Rb4VS4 (P-43m)

The formula and the starting structure were drawn at random, so another structure may well be more stable.

We optimised the atoms and lattice with plane-wave PBE in VASP, keeping the symmetry. For comparison we relaxed it with the machine-learned potential MACE-MPA-0.

Computing times, on virtual CPUs of a shared server
Method | k-points | One run
PBE (VASP) | 5×5×5 | 3.7 min on 1 CPU
r2SCAN (VASP) | 5×5×5 | 6 min on 2 CPUs
HSE06 (VASP) | 3×3×3 | 6.6 min on 8 CPUs
MACE-MPA-0 | n/a | under 1 s on 1 CPU
One run is the wall time to compute the 9-atom cell from scratch, at fixed geometry with those k-points, plus any analysis of its bands, orbitals and charges, which differs between methods.

The density of states is a broadened average over interpolated bands, and can be 20% or more from the value at the Fermi level itself. The formation energy's elemental references include the S8 molecule. Bulk Rb4VS4 was computed with parallel spins. At its relaxed geometry under PBE, one antiparallel start ends within 15 meV per magnetic atom, so the true order is left open. The k-mesh alone can make changes of about 3% in the density of states, so its trend here is hardly resolved. A review of the runs doubts the band gap from HSE06 (VASP), as the run may have ended in a false, metastable or unconverged electronic or spin state.

data_Rb4VS4
_symmetry_space_group_name_H-M 'P-43m'
_symmetry_Int_Tables_number 215
_cell_length_a 6.707
_cell_length_b 6.707
_cell_length_c 6.707
_cell_angle_alpha 90
_cell_angle_beta 90
_cell_angle_gamma 90
loop_
_atom_site_label
_atom_site_fract_x
_atom_site_fract_y
_atom_site_fract_z
S1 0.3064 0.3064 0.6936
V1 0.5 0.5 0.5
Rb1 0.2127 0.2127 0.2127

Property | PBE | MACE-MPA-0
Formation energy (eV/atom) | −1.045 | −1.052
Spin moment per atom (μB) | 0.11 | n/a
Volume per atom (Å³) | 33.52 | 32.52
Bulk modulus (GPa) | n/a | 9
Density of states at E_F (states/eV per atom) | 0.58 | n/a

It has no band gap in PBE, and the states at the Fermi level are mainly V d.

At 0 K, MACE-MPA-0 finds no imaginary vibration in a supercell of 72 atoms.